Relaxed structures: Fm-3m ScSb(100) on P63/mmc AgCoO2(10-10)

4 cells of ScSb(100) on 2 of AgCoO2(10-10), with [001] along [1-210]; the film is strained by +4.2% and −2.8% in the plane and +0.0% along its normal. The learned potential PET-MAD placed the film on the substrate, for up to three pairs of terminations. DFT then relaxed up to 6 Å on each side of the interface, with the rest of the substrate held and the rest of the film rigid, and the same atoms of each slab alone.

The interface (36 Ag, 36 Co, 72 O, 16 Sb and 16 Sc atoms), relaxed in r2SCAN+rVV10:
176
Lattice="5.7059 0 0 0 12.2422 0 0 0 46.08" pbc="T T F"
Ag 1.428 3.066 6.992
Ag 4.281 3.066 6.992
O 1.424 0.986 7.077
O 4.277 0.986 7.077
O 1.43 5.143 7.077
O 4.283 5.143 7.077
Co 2.851 0.126 7.869
Co 5.704 0.126 7.869
Co 0.004 6.002 7.869
Co 2.857 6.002 7.869
O 1.431 7.076 8.617
O 4.284 7.076 8.617
Ag 1.428 9.185 8.582
Ag 4.281 9.185 8.582
O 1.425 11.293 8.615
O 4.277 11.293 8.615
O 2.852 0.925 9.521
O 5.705 0.925 9.521
Ag 0.001 3.063 9.458
Ag 2.854 3.063 9.458
O 0.003 5.202 9.517
O 2.856 5.202 9.517
Co 1.428 6.153 10.308
Co 4.281 6.153 10.308
Co 1.425 12.213 10.308
Co 4.278 12.213 10.308
O 0.003 7.086 11.13
O 2.856 7.086 11.13
Ag 0.002 9.183 11.092
Ag 2.854 9.183 11.092
O 0.001 11.277 11.128
O 2.853 11.277 11.128
O 1.427 0.945 11.941
O 4.28 0.945 11.941
Ag 1.427 3.061 11.93
Ag 4.28 3.061 11.93
O 1.428 5.177 11.94
O 4.281 5.177 11.94
Co 0 0 12.766
Co 2.853 0 12.766
Co 0 6.121 12.766
Co 2.853 6.121 12.766
O 1.427 7.08 13.59
O 4.279 7.08 13.59
Ag 1.427 9.182 13.59
Ag 4.279 9.182 13.59
O 1.427 11.283 13.59
O 4.279 11.283 13.59
O 0 0.959 14.414
O 2.853 0.959 14.414
Ag 0 3.061 14.414
Ag 2.853 3.061 14.414
O 0 5.162 14.414
O 2.853 5.162 14.414
Co 1.427 0 15.237
Co 4.279 0 15.237
Co 1.427 6.121 15.237
Co 4.279 6.121 15.237
O 0 7.08 16.061
O 2.853 7.08 16.061
Ag 0 9.182 16.061
Ag 2.853 9.182 16.061
O 0 11.283 16.061
O 2.853 11.283 16.061
O 1.427 0.959 16.884
O 4.279 0.959 16.884
Ag 1.427 3.061 16.884
Ag 4.279 3.061 16.884
O 1.427 5.162 16.884
O 4.279 5.162 16.884
Co 0 0 17.708
Co 2.853 0 17.708
Co 0 6.121 17.708
Co 2.853 6.121 17.708
O 1.427 7.08 18.532
O 4.279 7.08 18.532
Ag 1.427 9.182 18.532
Ag 4.279 9.182 18.532
O 1.427 11.283 18.532
O 4.279 11.283 18.532
O 0 0.959 19.355
O 2.853 0.959 19.355
Ag 0 3.061 19.355
Ag 2.853 3.061 19.355
O 0 5.162 19.355
O 2.853 5.162 19.355
Co 1.427 0 20.179
Co 4.279 0 20.179
Co 1.427 6.121 20.179
Co 4.279 6.121 20.179
O 0 7.08 21.002
O 2.853 7.08 21.002
Ag 0 9.182 21.002
Ag 2.853 9.182 21.002
O 0 11.283 21.002
O 2.853 11.283 21.002
O 1.427 0.959 21.826
O 4.279 0.959 21.826
Ag 1.427 3.061 21.826
Ag 4.279 3.061 21.826
O 1.427 5.162 21.826
O 4.279 5.162 21.826
Co 0 0 22.649
Co 2.853 0 22.649
Co 0 6.121 22.649
Co 2.853 6.121 22.649
O 1.425 7.078 23.433
O 4.279 7.077 23.434
Ag 1.425 9.186 23.469
Ag 4.283 9.186 23.469
O 1.426 11.298 23.479
O 4.283 11.299 23.48
O 0.006 0.973 24.301
O 2.859 0.966 24.297
Ag 0.002 3.085 24.342
Ag 2.85 3.081 24.341
O 2.848 5.186 24.314
O 5.702 5.188 24.311
Co 1.438 0.018 25.121
Co 4.284 0.019 25.122
Co 1.417 6.195 25.098
Co 4.277 6.191 25.096
O 2.849 7.222 25.723
O 5.698 7.232 25.755
Ag 2.856 9.261 25.932
O 2.863 11.311 25.94
Ag 0 9.273 25.957
O 0.009 11.331 25.957
O 4.27 5.243 26.735
O 1.41 5.272 26.742
O 1.459 0.97 26.77
O 4.279 0.971 26.775
Ag 1.429 3.08 26.903
Ag 4.268 3.072 26.865
Co 0.019 0.103 27.569
Co 2.87 0.079 27.664
Co 2.84 5.234 27.919
Co 5.689 5.176 27.918
Ag 1.44 7.606 27.891
Ag 4.27 7.582 27.901
O 1.394 11.27 28.444
O 4.348 11.275 28.452
Sc 2.872 10.01 28.845
O 4.247 4.969 29.275
O 1.428 5.084 29.284
Sb 0.079 2.107 29.746
Sb 2.877 1.042 30.034
Sc 0.023 11.562 30.019
Sc 2.793 3.863 30.08
Sb 0.033 8.72 30.09
Sc 5.655 5.92 30.309
Sb 2.887 7.765 30.699
Sc 0.04 2.801 33.036
Sb 2.893 3.027 33
Sb 0.034 12.036 33.019
Sc 2.887 12.228 33.025
Sc 0.039 8.997 33.109
Sb 0.044 5.877 33.165
Sc 2.897 6.043 33.176
Sb 2.893 9.216 33.178
Sb 0.038 2.877 35.973
Sb 2.891 5.938 35.973
Sb 0.038 8.998 35.973
Sb 2.891 12.059 35.973
Sc 2.891 2.877 36.068
Sc 0.038 5.937 36.068
Sc 2.891 8.998 36.068
Sc 0.038 12.058 36.068
Sc 0.038 2.881 38.794
Sc 2.891 5.941 38.794
Sc 0.038 9.002 38.794
Sc 2.891 12.063 38.794
Sb 2.893 2.88 39.092
Sb 0.04 5.94 39.092
Sb 2.893 9.001 39.092
Sb 0.04 12.061 39.092

The strained slab of Fm-3m ScSb(100) alone (16 Sb and 16 Sc atoms), relaxed in r2SCAN+rVV10:
32
Lattice="5.7059 0 0 0 12.2422 0 0 0 22.4" pbc="T T F"
Sb 0.04 2.858 6.685
Sb 2.893 5.918 6.685
Sb 0.04 8.979 6.685
Sb 2.893 12.04 6.685
Sc 2.892 2.858 6.961
Sc 0.04 5.919 6.961
Sc 2.892 8.979 6.961
Sc 0.04 12.04 6.961
Sc 0.039 2.855 9.676
Sc 2.892 5.915 9.676
Sc 0.039 8.976 9.676
Sc 2.892 12.036 9.676
Sb 2.892 2.855 9.798
Sb 0.039 5.916 9.798
Sb 2.892 8.976 9.798
Sb 0.039 12.037 9.798
Sb 0.038 2.851 12.624
Sb 2.89 5.911 12.624
Sb 0.038 8.972 12.624
Sb 2.89 12.032 12.624
Sc 2.891 2.85 12.72
Sc 0.038 5.911 12.72
Sc 2.891 8.971 12.72
Sc 0.038 12.032 12.72
Sc 0.038 2.854 15.445
Sc 2.891 5.915 15.445
Sc 0.038 8.975 15.445
Sc 2.891 12.036 15.445
Sb 2.892 2.853 15.744
Sb 0.039 5.914 15.744
Sb 2.892 8.974 15.744
Sb 0.039 12.035 15.744
